Relaxed structures: CuAl with Pt on 2 of 10 Cu sites and Bi on 1 of 10 Al sites

The cell and atoms relaxed within their starting symmetry. The learned potential PET-MAD chose the sites of any additives.

The crystal (Al9BiCu8Pt2), relaxed in r2SCAN:
20
Lattice="6.5276 -0.0267 -0.0456 2.6625 5.9304 -0.028 2.6468 1.7238 7.6175" pbc="T T T"
Cu 3.097 3.458 0.4
Bi 4.192 0.932 0.697
Cu 7.345 4.256 0.883
Al 7.644 1.73 1.391
Al 5.237 3.565 1.825
Al 9.336 4.967 2.353
Cu 3.307 2.379 2.848
Cu 7.34 3.513 3.306
Al 6.311 5.866 3.495
Pt 7.819 0.878 3.764
Cu 4.489 4.206 4.131
Al 5.494 1.893 4.351
Cu 8.481 5.362 4.738
Al 2.484 2.677 5.202
Al 6.609 4.203 5.681
Al 4.17 5.815 6.104
Pt 4.6 3.067 6.563
Al 7.592 6.515 6.85
Cu 8.793 4.302 7.09
Cu 5.353 7.552 7.575
